Relaxed structures: amorphous SiO2/HfO2 with an oxide layer of 50% Tc and 50% Ti

Each slab has the added oxide between SiO2 below and HfO2 above. Learned potentials melted, quenched and relaxed it. DFT then relaxed only its middle, for up to 12 steps.

A slab (Hf24O118Si24Tc4Ti4), relaxed in r2SCAN:
174
Lattice="10.5 0 0 0 10.5 0 0 0 31" pbc="T T F"
O 7.487 4.775 5.407
O 4.785 4.361 5.517
O 6.222 2.207 5.679
O 9.976 4.324 5.841
O 2.153 3.563 5.876
O 9.567 6.902 5.872
Si 6.265 3.812 5.966
O 1.538 8.068 6.093
O 0.274 1.742 6.166
Si 8.825 5.439 6.17
O 6.051 10.086 6.239
O 8.296 1.01 6.333
O 9.984 9.557 6.261
Si 0.625 3.317 6.411
Si 3.409 4.463 6.399
O 2.889 5.972 6.421
O 4.306 8.141 6.496
Si 10.488 8.053 6.61
Si 6.728 1.001 6.663
Si 9.77 0.587 6.754
Si 2.859 7.511 6.861
Si 5.507 8.925 7.243
O 6.395 3.799 7.586
O 8.242 5.737 7.657
O 6.797 7.999 7.681
O 3.838 4.085 7.933
O 0.604 3.731 7.965
O 6.477 1.127 8.291
O 0.049 7.833 8.262
O 9.853 0.628 8.361
O 2.609 7.785 8.445
Si 7.15 6.618 8.474
Si 5.287 4.387 8.595
O 4.895 9.647 8.561
O 5.663 5.964 8.662
Si 1.324 8.243 9.329
Si 5.788 0.209 9.414
Si 0.602 3.42 9.518
O 1.215 9.841 9.589
Si 0.222 0.595 9.709
O 1.146 1.926 9.81
O 7.631 6.755 9.977
O 5.291 3.695 10.053
O 1.3 4.713 10.225
O 4.747 1.084 10.305
O 7.018 10.155 10.307
O 9.706 3.629 10.42
O 9.154 8.659 10.792
O 9.585 0.628 10.879
O 1.639 7.737 10.864
Si 4.92 2.494 11.043
Si 8.548 7.215 11.193
Si 8.408 10.057 11.162
Si 0.009 4.791 11.274
O 9.735 6.171 11.384
O 6.332 2.255 11.955
O 3.783 2.884 12.102
O 3 5.8 12.076
Si 2.407 7.335 12.26
O 7.67 7.413 12.525
O 0.632 4.381 12.699
O 7.408 4.749 12.681
O 7.965 10.028 12.716
O 3.468 8.339 12.941
Si 1.909 5.255 13.209
Tc 6.801 3.339 13.314
O 1.382 6.794 13.473
Si 7.407 8.69 13.493
Si 3.622 3.025 13.742
O 5.862 8.849 13.789
O 5.23 3.561 14.127
O 2.72 4.281 14.2
O 7.943 2.633 14.27
Si 4.367 8.482 14.341
O 3.232 1.664 14.383
O 8.34 8.511 14.815
O 9.254 4.92 14.939
O 0.266 10.144 15.069
O 3.887 9.744 15.208
O 4.425 7.206 15.319
O 0.149 2.506 15.401
O 6.898 6.183 15.447
O 8.335 0.682 15.791
Tc 9.281 9.797 15.781
Ti 3.706 0.814 16.088
O 5.213 1.722 16.165
Tc 8.296 5.478 16.204
O 2.529 2.35 16.817
Tc 0.8 2.596 16.94
O 4.942 4.746 16.949
Ti 5.179 6.47 16.915
O 1.694 8.682 16.952
O 7.668 4.077 17.098
O 9.278 6.491 17.126
O 9.47 9.244 17.345
Hf 5.897 2.961 17.516
O 0.424 4.107 17.595
O 3.59 0.145 17.878
O 0.147 1.281 17.888
O 6.674 6.749 17.982
O 7.134 1.592 18.098
O 3.951 7.235 18.247
Ti 2.686 8.866 18.203
O 4.941 2.759 19.277
O 1.823 7.65 19.627
O 1.935 2.302 19.721
O 9.005 5.074 19.739
O 1.938 10.207 19.705
O 9.074 2.327 19.835
O 2.037 5.19 19.797
Hf 7.351 6.341 19.808
O 9.049 7.551 19.763
O 9.012 10.32 19.839
O 5.483 0.072 19.887
Hf 7.4 1.097 19.924
Hf 3.653 1.151 19.902
O 5.296 5.489 19.878
Ti 3.562 6.339 19.964
Hf 0.213 1.175 20.097
Hf 0.192 6.383 20.108
O 6.943 7.92 21.006
O 3.857 7.875 21.057
O 7.016 2.668 21.196
Hf 5.349 3.885 21.197
Hf 8.925 8.947 21.248
Hf 1.99 3.712 21.265
Hf 8.924 3.738 21.255
Hf 1.92 8.963 21.294
Hf 5.444 9.215 21.333
O 3.749 2.592 21.475
O 0.251 2.613 21.582
O 0.22 7.803 21.58
O 0.199 5.13 21.706
O 3.634 5.17 21.729
O 7.208 5.151 21.66
O 0.258 10.34 21.718
O 3.614 10.383 21.695
O 7.244 10.329 21.773
O 1.942 3.98 23.386
O 5.445 3.977 23.384
O 8.94 3.979 23.383
O 1.947 9.23 23.39
O 5.44 9.228 23.384
O 8.941 9.228 23.387
O 1.942 1.258 23.582
O 5.44 1.256 23.583
O 8.942 1.255 23.581
O 1.943 6.508 23.581
O 5.443 6.505 23.578
O 8.943 6.507 23.581
Hf 0.192 0.145 23.871
Hf 3.691 0.143 23.872
Hf 7.19 0.143 23.869
Hf 0.192 5.395 23.868
Hf 3.692 5.393 23.867
Hf 7.191 5.393 23.867
Hf 1.942 2.731 24.971
Hf 5.442 2.731 24.971
Hf 8.941 2.731 24.968
Hf 1.944 7.979 24.973
Hf 5.443 7.98 24.969
Hf 8.943 7.98 24.972
O 0.189 4.027 25.342
O 3.693 4.026 25.343
O 7.192 4.027 25.345
O 0.191 9.276 25.346
O 3.695 9.275 25.349
O 7.189 9.277 25.343
O 0.191 1.586 25.395
O 3.69 1.584 25.397
O 7.192 1.585 25.393
O 0.193 6.834 25.395
O 3.694 6.832 25.393
O 7.193 6.834 25.393

A slab (Hf24O118Si24Tc4Ti4), relaxed in r2SCAN:
174
Lattice="10.5 0 0 0 10.5 0 0 0 31" pbc="T T F"
O 8.751 1.072 5.491
O 0.899 1.515 5.607
O 9.747 3.645 5.698
O 7.981 8.925 5.768
O 6.188 0.344 5.968
O 3.649 1.097 6.022
O 9.071 6.394 5.974
Si 9.928 2.061 6.078
Si 7.746 10.481 6.208
O 7.373 4.471 6.347
Si 8.949 4.845 6.48
Si 2.13 1.106 6.606
Si 8.864 7.868 6.649
O 10.311 8.581 6.729
Si 5.07 1.144 6.821
O 5.533 2.681 6.987
O 1.906 10.106 7.182
Si 6.373 3.944 7.497
O 9.815 1.931 7.707
O 2.064 2.247 7.739
O 8.029 0.079 7.813
O 5.334 5.141 7.838
Si 0.784 9.171 7.866
O 9.45 4.824 8.037
O 8.181 7.773 8.134
O 4.922 0.519 8.321
Si 9.256 0.728 8.646
O 1.421 7.861 8.551
O 7.304 3.575 8.791
O 10.433 10.126 8.878
O 3.167 4.187 8.988
Si 4.35 5.271 9.107
Si 2.384 2.801 9.202
O 3.718 6.763 9.186
O 5.971 8.45 9.181
Si 8.384 4.715 9.3
Si 5.008 9.751 9.334
O 3.478 9.271 9.369
Si 7.361 7.645 9.481
Si 2.684 7.897 9.57
O 7.491 6.034 9.706
O 0.975 3.158 9.886
O 8.63 1.233 10.047
O 3.12 1.675 10.113
O 9.224 4.321 10.606
O 5.06 5.076 10.598
O 5.333 0.043 10.697
O 7.97 8.386 10.776
Si 4.37 1.288 11.091
Si 0.063 3.577 11.134
O 2.19 7.853 11.08
O 5.236 2.619 11.172
Si 8.794 1.345 11.668
O 10.111 2.232 11.902
Si 4.962 4.053 11.871
O 10.254 7.986 11.99
Si 8.861 8.774 12.042
O 0.885 4.521 12.152
O 9.048 10.346 12.2
Si 1.319 8.216 12.373
O 3.817 0.829 12.526
O 7.628 2.02 12.539
O 3.476 4.201 12.508
O 1.476 9.726 12.93
O 6.047 4.026 13.097
Si 2.02 3.986 13.196
O 1.739 2.402 13.402
O 8.121 8.295 13.447
Ti 2.366 0.733 13.512
O 1.775 7.126 13.454
Si 6.857 2.744 13.783
O 5.917 1.571 14.47
O 1.796 4.68 14.641
O 8.619 5.805 14.601
Tc 8.795 7.429 14.908
O 7.737 3.235 15.045
O 5.571 7.354 15.072
O 3.005 0.66 15.192
Ti 1.996 6.761 15.2
O 10.462 7.709 15.242
O 3.697 5.98 15.298
O 3.981 3.139 15.483
O 9.052 10.302 15.461
O 2.695 8.31 15.839
Ti 4.936 1.664 15.987
Ti 2.874 4.268 16.29
O 7.932 7.822 16.284
Tc 5.239 6.407 16.437
O 6.651 5.379 16.499
O 1.374 5.848 16.829
Hf 2.841 9.965 16.78
O 0.854 0.246 16.91
O 4.63 0.129 17.035
Tc 9.609 0.257 16.976
Hf 7.754 3.667 17.018
O 9.52 4.529 17.135
O 8.943 1.807 17.315
O 5.933 2.546 17.329
O 4.193 5.213 17.37
O 2.187 3.143 17.506
O 5.358 7.623 17.733
Si 0.126 5.473 17.821
O 9.079 9.573 18.095
O 9.847 6.823 18.299
O 2.421 8.832 18.563
O 7.246 3.998 19.076
O 0.784 4.757 19.158
O 7.202 1.287 19.495
O 0.801 1.466 19.456
O 3.838 1.458 19.497
Hf 5.74 2.664 19.498
Hf 2.195 2.931 19.473
O 4.019 3.961 19.544
O 7.411 6.559 19.546
O 3.682 6.714 19.639
Hf 5.712 7.673 19.785
Hf 8.979 7.894 19.769
O 0.769 7.445 20.046
Tc 2.43 8.013 20.121
O 7.134 8.992 20.209
O 4.298 8.977 20.489
O 9.533 9.625 20.697
Hf 7.516 5.051 20.944
Hf 7.651 0.294 21.042
Hf 3.872 0.343 21.136
Hf 0.401 0.529 21.105
O 9.312 4.239 21.148
Hf 0.397 5.344 21.12
O 2.021 9.474 21.137
O 2.104 4.183 21.234
Hf 3.979 5.133 21.153
O 5.824 3.958 21.253
O 5.636 6.562 21.485
O 9.23 6.78 21.474
O 5.694 1.156 21.551
O 2.248 1.479 21.648
O 9.22 1.478 21.65
O 2.418 6.74 21.656
O 0.479 0.248 23.254
O 3.98 0.243 23.252
O 7.484 0.241 23.252
O 0.487 5.498 23.259
O 3.978 5.491 23.256
O 7.48 5.492 23.254
O 0.482 2.776 23.445
O 3.981 2.769 23.449
O 7.483 2.768 23.448
O 0.483 8.024 23.448
O 7.483 8.018 23.449
O 3.982 8.018 23.451
Hf 2.229 1.657 23.734
Hf 5.731 1.655 23.736
Hf 9.233 1.656 23.738
Hf 2.231 6.905 23.743
Hf 5.731 6.905 23.739
Hf 9.234 6.907 23.738
Hf 0.483 4.242 24.84
Hf 3.981 4.24 24.84
Hf 7.482 4.24 24.838
Hf 0.483 9.494 24.838
Hf 3.983 9.492 24.836
Hf 7.484 9.491 24.837
O 2.23 0.286 25.207
O 5.731 0.284 25.209
O 9.23 0.284 25.213
O 2.232 5.535 25.219
O 5.73 5.533 25.212
O 9.229 5.534 25.21
O 2.23 3.092 25.264
O 5.732 3.092 25.262
O 9.234 3.093 25.265
O 2.232 8.345 25.267
O 5.733 8.343 25.263
O 9.234 8.343 25.265

A slab (Hf24O118Si24Tc4Ti4), relaxed in r2SCAN:
174
Lattice="10.5 0 0 0 10.5 0 0 0 31" pbc="T T F"
O 8.5 3.417 5.073
O 6.526 1.433 5.591
Si 7.221 2.867 5.992
O 3.839 0.305 6.161
O 5.876 3.805 6.205
Si 9.366 3.855 6.462
Si 5.399 0.698 6.557
O 9.153 5.465 6.614
O 0.466 3.497 6.682
O 6.089 9.77 6.825
O 1.533 9.385 7.012
Si 2.679 0.043 7.308
O 8.234 2.994 7.344
O 3.312 3.668 7.305
O 7.688 7.738 7.403
O 1.906 1.447 7.54
Si 4.943 3.433 7.516
Si 1.785 3.06 7.607
O 5.182 1.82 7.747
Si 8.811 6.591 7.735
O 10.291 7.312 7.928
Si 6.584 8.789 7.992
Si 1.046 8.331 8.191
O 2.461 7.602 8.634
O 5.242 8.067 8.615
O 5.672 4.279 8.695
O 3.459 9.999 8.654
O 8.081 5.749 8.933
O 7.314 9.8 9.041
O 1.367 3.552 9.104
Si 3.756 8.474 9.186
O 0.505 9.265 9.405
Si 6.826 4.98 9.595
O 3.162 1.954 9.869
Si 1.665 2.56 10.389
O 7.412 3.706 10.389
Si 7.767 9.646 10.637
O 0.193 1.938 10.685
O 6.094 5.979 10.692
O 3.743 8.482 10.789
O 4.18 4.333 10.938
O 9.237 10.345 10.855
Si 0.225 9.61 10.954
Si 3.912 2.744 11.099
O 7.991 8.115 11.209
O 5.402 2.141 11.395
O 1.702 10.133 11.501
O 6.624 10.286 11.582
Si 6.808 2.992 11.707
Si 5.188 5.234 11.82
O 2.412 2.865 11.855
Si 9.795 2.22 12.046
O 10.45 8.378 11.972
Si 3.036 9.332 11.984
O 8.147 2.193 12.165
O 10.263 3.718 12.428
O 9.359 6.112 12.438
Si 9.039 7.69 12.4
O 6.198 4.217 12.635
O 4.154 10.309 12.618
O 1.511 5.74 12.767
O 4.242 6.114 12.805
Si 5.753 10.406 12.96
O 10.279 1.057 13.065
Si 10.494 5.155 13.103
O 2.621 8.178 13.059
Si 2.77 6.594 13.261
O 6.085 1.254 13.811
O 8.582 8.164 13.886
O 6.175 9.179 13.953
O 6.731 6.041 14.619
O 10.327 5.084 14.694
Si 7.571 9.051 14.815
O 8.243 0.074 14.857
Ti 10.09 1.137 14.864
O 2.751 6.473 14.967
O 0.756 2.568 15.139
Ti 7.098 1.576 15.341
O 8.764 2.465 15.378
O 6.221 3.454 15.583
O 4.154 1.245 15.774
O 2.66 9.154 15.755
Ti 10.255 3.754 16.005
Tc 6.78 5.058 15.973
O 0.326 10.45 15.992
Tc 2.454 7.614 16.323
O 7.262 8.607 16.332
O 8.39 4.851 16.497
O 6.627 0.871 16.904
O 0.87 7.501 16.997
O 5.801 5.763 17.212
O 0.687 4.692 17.317
Tc 4.108 1.08 17.437
O 10.361 2.303 17.604
O 3.602 7.386 17.562
O 2.419 1.169 17.816
Hf 0.139 0.357 17.924
O 4.702 10.042 18.002
Hf 7.042 9.682 18.109
O 8.949 10.015 18.174
O 4.835 2.434 18.259
Ti 0.034 6.416 18.648
Hf 0.973 3.429 18.934
O 8.974 5.685 18.866
O 3.828 5.019 19.191
Hf 4.975 6.639 19.16
O 1.4 9.604 19.156
O 6.492 8.049 19.302
O 1.242 5.416 19.63
O 10.346 7.736 19.819
O 0.416 1.201 19.927
O 2.646 2.913 19.983
O 6.225 5.33 20.021
O 9.877 3.546 20.084
Hf 5.059 3.605 20.075
O 7.022 10.36 20.127
O 6.992 2.952 20.418
Hf 8.135 4.762 20.501
O 3.964 7.14 20.733
Tc 1.575 10.41 20.715
O 3.235 0.152 20.806
Hf 2.646 5.626 21.15
O 4.883 1.948 21.379
O 8.23 6.674 21.411
Hf 6.897 8.514 21.364
Hf 6.726 1.124 21.628
Hf 10.084 2.544 21.847
O 4.2 4.317 21.816
Hf 10.014 7.574 21.815
Hf 3.002 2.428 21.904
O 1.095 9.225 21.896
O 1.227 6.627 22.035
O 1.327 1.258 22.123
O 8.622 1.354 22.083
O 8.593 9.155 22.137
O 1.564 3.944 22.199
O 5.59 9.75 22.169
O 8.784 4.142 22.268
O 3.272 8.147 23.849
O 3.27 2.895 23.858
O 6.767 2.899 23.861
O 10.273 2.902 23.856
O 6.771 8.15 23.854
O 10.271 8.152 23.857
O 6.773 0.178 24.046
O 10.273 0.178 24.044
O 3.271 5.421 24.045
O 6.773 5.425 24.048
O 3.273 0.173 24.052
O 10.27 5.429 24.055
Hf 1.518 4.31 24.34
Hf 5.021 4.306 24.339
Hf 8.522 4.313 24.342
Hf 1.522 9.561 24.335
Hf 5.023 9.56 24.336
Hf 8.523 9.561 24.336
Hf 3.272 1.644 25.442
Hf 6.773 1.643 25.442
Hf 10.273 1.645 25.438
Hf 3.273 6.894 25.433
Hf 6.772 6.897 25.437
Hf 10.272 6.899 25.442
O 1.518 2.938 25.814
O 5.017 2.939 25.818
O 8.524 2.937 25.812
O 1.524 8.189 25.808
O 5.021 8.189 25.807
O 8.521 8.191 25.81
O 1.52 0.495 25.864
O 5.025 0.497 25.863
O 8.523 0.496 25.864
O 1.524 5.748 25.866
O 5.022 5.748 25.859
O 8.52 5.749 25.87

A slab (Hf24O118Si24Tc4Ti4), relaxed in r2SCAN:
174
Lattice="10.5 0 0 0 10.5 0 0 0 30" pbc="T T F"
O 8.848 3.365 5.036
O 1.021 2.878 5.056
O 9.662 0.844 5.187
O 3.728 3.622 5.222
O 1.872 5.429 5.243
O 8.934 8.699 5.184
O 8.555 5.945 5.266
O 5.6 1.878 5.524
O 6.349 4.383 5.518
Si 10.038 2.383 5.576
Si 2.183 3.877 5.652
Si 7.954 4.515 5.782
O 3.03 7.819 5.87
Si 8.817 10.15 5.918
Si 5.149 3.364 5.97
Si 9.135 7.288 5.985
O 4.617 9.996 6.039
O 7.244 10.468 6.035
Si 1.817 6.752 6.198
O 0.26 7.228 6.163
Si 5.798 0.552 6.415
Si 4.233 8.568 6.705
O 5.679 7.827 6.9
O 10.024 2.492 7.204
O 2.139 3.711 7.272
O 8.223 7.359 7.344
O 8.171 4.303 7.398
O 9.385 9.998 7.42
O 4.959 3.397 7.598
O 2.187 6.271 7.71
O 5.723 0.973 7.997
Si 9.48 3.697 8.146
Si 6.803 7.678 8.069
O 0.044 4.913 8.248
O 3.749 8.803 8.219
O 1.15 9.013 8.217
Si 1.66 4.864 8.305
Si 10.202 9.527 8.701
Si 5.394 2.444 8.811
O 6.622 6.32 8.98
O 6.767 8.934 9.08
Si 2.458 8.803 9.153
O 6.156 3.717 9.61
O 9.259 8.534 9.617
O 9.304 3.171 9.66
O 2.219 4.465 9.742
O 0.061 0.171 9.808
O 4.426 1.931 9.987
O 2.29 7.461 10.048
Si 5.96 5.311 10.054
O 2.751 9.993 10.214
O 4.496 6.02 10.303
Si 7.846 9.097 10.281
O 8.127 0.178 10.63
Si 3.37 6.857 11.106
Si 9.674 0.319 11.167
Si 9.67 3.193 11.251
Si 2.041 4.331 11.349
Si 4.288 2.136 11.597
O 0.445 4.143 11.625
O 6.551 5.262 11.563
O 7.424 8.397 11.66
Si 3.245 9.775 11.727
O 10.121 1.729 11.763
O 2.967 3.081 11.827
O 3.863 8.248 11.893
O 8.305 3.457 12.019
O 2.565 5.746 11.999
O 4.08 0.596 12.174
O 5.619 2.809 12.242
O 9.764 9.71 12.38
Si 6.822 3.925 12.457
O 1.85 9.781 12.609
Ti 8.16 8.525 13.374
O 7.817 6.903 13.942
O 6.953 4.276 14.011
Tc 0.666 9.584 13.982
O 10.009 8.324 14.312
O 0.135 0.55 14.542
O 3.341 2.411 14.452
O 7.324 9.483 14.637
O 7.898 1.918 14.763
O 1.884 9.101 15.119
Hf 7.223 5.671 15.349
O 1.613 5.633 15.353
O 5.292 5.822 15.429
O 9.368 5.401 15.759
Tc 3.584 2.195 16.088
O 4.856 9.403 16.154
O 5.22 1.911 16.271
O 9.971 2.33 16.32
Tc 8.313 2.133 16.361
Ti 6.582 9.31 16.387
O 2.631 0.808 16.508
Tc 0.375 5.886 16.465
O 7.201 7.553 16.748
O 7.516 3.724 16.755
O 3.107 3.791 16.815
O 0.284 7.514 16.876
O 7.675 0.535 16.998
Hf 4.218 5.593 17.008
O 3.256 7.263 17.002
Hf 2.956 9.132 17.012
O 0.699 4.958 17.929
O 5.795 5.374 18.266
O 1.352 9.611 18.387
O 6.447 9.415 18.47
O 8.696 2.239 18.633
O 8.537 5.71 18.737
O 3.797 9.789 18.667
O 1.026 2.032 18.771
O 3.493 2.1 18.778
O 6.3 2.093 18.827
Hf 7.628 7.608 18.819
O 8.927 9.158 18.767
O 3.261 5.45 18.863
Hf 7.337 3.932 19.015
Hf 2.212 3.735 19.087
Ti 7.386 0.529 19.16
Ti 2.143 0.526 19.274
O 0.684 7.242 19.992
O 6.016 7.387 20.025
Hf 10.321 9.009 20.149
Hf 10.036 2.152 20.19
Hf 4.692 5.746 20.235
Hf 9.991 5.711 20.24
Hf 4.837 9.122 20.224
Hf 4.858 2.13 20.282
O 0.665 3.999 20.36
O 5.917 4.006 20.443
O 6.02 0.342 20.499
O 0.739 0.354 20.544
O 8.627 0.561 20.603
O 8.64 3.877 20.644
O 3.411 3.807 20.738
O 8.725 7.436 20.686
O 3.62 7.486 20.737
O 3.428 0.455 20.761
O 9.854 2.174 22.337
O 9.855 5.669 22.341
O 9.855 9.175 22.339
O 4.607 2.177 22.356
O 4.605 5.676 22.356
O 4.608 9.171 22.355
O 2.079 2.173 22.544
O 7.326 2.171 22.54
O 2.081 5.67 22.546
O 7.326 5.672 22.534
O 2.082 9.175 22.545
O 7.327 9.17 22.531
Hf 3.196 0.424 22.838
Hf 8.444 0.421 22.817
Hf 3.197 3.921 22.842
Hf 8.444 3.922 22.819
Hf 3.198 7.423 22.839
Hf 8.445 7.421 22.818
Hf 0.603 2.171 23.927
Hf 5.862 2.17 23.938
Hf 0.607 5.668 23.928
Hf 5.863 5.671 23.935
Hf 0.606 9.172 23.926
Hf 5.864 9.168 23.933
O 4.567 0.424 24.31
O 9.811 0.427 24.292
O 4.568 3.925 24.315
O 9.812 3.921 24.294
O 4.567 7.423 24.315
O 7.011 7.421 24.349
O 9.813 7.422 24.293
O 1.752 0.422 24.359
O 7.01 0.415 24.352
O 1.754 3.919 24.363
O 7.011 3.922 24.351
O 1.753 7.421 24.355

A slab (Hf24O118Si24Tc4Ti4), relaxed in r2SCAN:
174
Lattice="10.5 0 0 0 10.5 0 0 0 31" pbc="T T F"
O 0.058 4.29 5.295
O 0.013 8.662 5.287
O 9.067 2.102 5.403
O 8.322 10.027 5.365
O 1.52 6.485 5.537
O 8.272 7.332 5.56
O 2.578 8.879 5.626
O 6.614 1.457 5.684
O 2.605 4.09 5.66
O 8.034 4.657 5.757
Si 9.034 8.709 5.936
Si 8.101 0.973 6.039
Si 9.26 3.594 5.964
Si 1.323 4.971 6.034
Si 1.286 8.006 6.015
O 4.821 10.1 6.05
O 4.25 2.17 6.144
O 4.728 7.453 6.181
Si 5.319 1.043 6.54
O 4.949 4.838 6.482
Si 3.943 8.838 6.477
Si 3.852 3.66 6.572
Si 8.076 6.075 6.564
Si 5.199 6.271 7.187
O 6.773 6.34 7.448
O 9.481 3.463 7.581
O 9.29 6.03 7.645
O 1.049 8.034 7.628
O 9.126 8.83 7.561
O 8.233 0.871 7.662
O 1.112 4.947 7.662
O 5.707 0.946 8.13
O 3.523 3.583 8.132
O 3.565 8.89 8.056
Si 10.117 4.784 8.285
O 4.507 6.543 8.634
Si 10.39 8.672 8.563
Si 7.152 0.854 8.881
O 1.491 1.993 8.909
O 0.36 10.097 9.151
Si 3.713 7.793 9.268
Si 2.63 3.132 9.389
O 9.937 7.693 9.744
O 7.415 2.158 9.831
O 9.904 4.705 9.839
Si 0.738 0.951 9.916
O 2.348 7.222 9.938
O 7.385 10.073 9.87
O 2.122 4.52 10.079
O 9.927 1.677 10.49
O 4.596 8.426 10.458
O 3.503 2.429 10.578
Si 8.482 2.103 11.062
O 1.73 0.613 11.163
Tc 1.894 5.941 11.29
Si 9.734 7.607 11.342
Si 9.558 4.801 11.416
Si 7.69 9.906 11.483
O 4.318 0.22 11.682
Si 3.122 1.287 11.665
O 8.866 6.253 11.678
O 8.616 3.544 11.798
O 8.96 8.945 11.803
Si 4.82 9.202 11.846
O 0.733 7.366 11.934
O 7.989 0.907 12.055
O 0.535 4.809 12.082
O 6.403 9.246 12.186
O 3.203 5.876 12.261
O 4.071 8.465 13.072
O 2.974 1.831 13.179
O 2.111 4.043 14.191
O 6.189 4.379 14.187
Si 2.528 2.521 14.555
Ti 3.773 7.776 14.713
O 8.739 2.713 14.764
O 2.473 6.548 14.821
O 8.458 0.032 14.895
Si 1.634 5.211 15.203
O 5.392 6.833 15.205
O 1.304 1.812 15.369
O 0.086 5.571 15.381
Tc 6.172 5.284 15.587
Tc 8.226 1.457 15.734
O 3.648 2.438 15.769
O 3.388 9.055 15.819
O 6.511 1.768 16.084
O 7.78 5.558 16.154
O 2.152 4.635 16.671
O 5.304 4.395 16.815
Hf 9.718 5.941 17.145
O 8.835 7.801 17.075
O 9.204 1.477 17.201
Hf 2.033 1.686 17.2
Hf 4.971 2.286 17.412
O 3.775 0.594 17.535
O 7.322 10.08 17.456
O 9.707 3.992 17.647
O 3.631 7.171 17.698
O 1.329 10.354 17.677
O 0.934 6.819 17.845
Hf 3.053 9.167 17.822
O 6.408 7.547 17.973
Ti 2.581 5.723 18.068
Tc 7.77 8.675 18.227
O 3.266 2.9 18.492
O 6.55 2.837 18.732
Ti 9.551 2.689 18.81
O 0.821 2.049 19.008
O 5.859 1.599 19.246
O 4.084 5.412 19.329
O 9.264 6.074 19.302
O 9.611 8.888 19.313
O 4.45 9 19.254
Ti 5.048 7.035 19.388
Hf 0.502 10.447 19.589
O 1.641 5.4 19.658
O 1.763 8.728 19.68
O 8.878 1.077 19.811
Hf 0.421 7.079 19.958
O 7.206 8.937 20
O 8.718 3.593 20.225
O 6.487 6.261 20.235
Hf 2.693 2.514 20.419
O 2.369 0.562 20.571
Hf 7.304 2.114 20.695
Hf 8.086 5.473 21.045
O 4.017 7.271 21.019
Hf 3.059 5.448 21.178
Hf 3.676 9.358 21.158
O 4.076 3.548 21.327
Hf 8.655 9.11 21.327
O 5.08 0.155 21.501
O 1.479 3.645 21.532
O 9.361 7.283 21.512
O 10.407 10.098 21.498
O 6.752 3.783 21.769
O 1.389 6.615 21.811
O 7.415 1.12 22.46
O 9.892 1.796 22.82
O 9.526 4.992 22.811
O 2.356 9.45 22.755
O 7.319 6.107 22.945
O 7.492 8.938 23
O 3.903 5.321 23.061
O 4.807 8.696 23.142
Hf 0.696 0.145 23.342
Hf 0.41 3.49 23.307
Hf 5.394 3.803 23.327
Hf 5.836 0.041 23.41
O 4.7 1.881 23.482
Hf 0.302 6.752 23.564
O 10.344 8.721 23.678
O 1.723 2.041 23.834
Hf 5.974 7.225 24.089
Hf 8.394 1.726 24.252
O 1.338 4.947 24.313
O 7.027 3.221 24.374
Hf 8.183 5.034 24.47
Hf 3.182 8.861 24.545
Hf 8.567 9.005 24.711
O 5.904 5.297 24.776
O 1.886 7.275 24.771
O 7.216 0.183 24.918
O 9.715 0.277 24.863
Hf 3.309 1.632 24.915
O 9.49 3.415 24.895
Hf 3.192 5.534 24.876
O 9.266 6.694 24.955
O 4.5 10.442 25.035
O 1.987 10.424 25.075
O 4.271 7.247 25.309
O 3.64 3.582 25.39
O 7.033 7.983 25.482
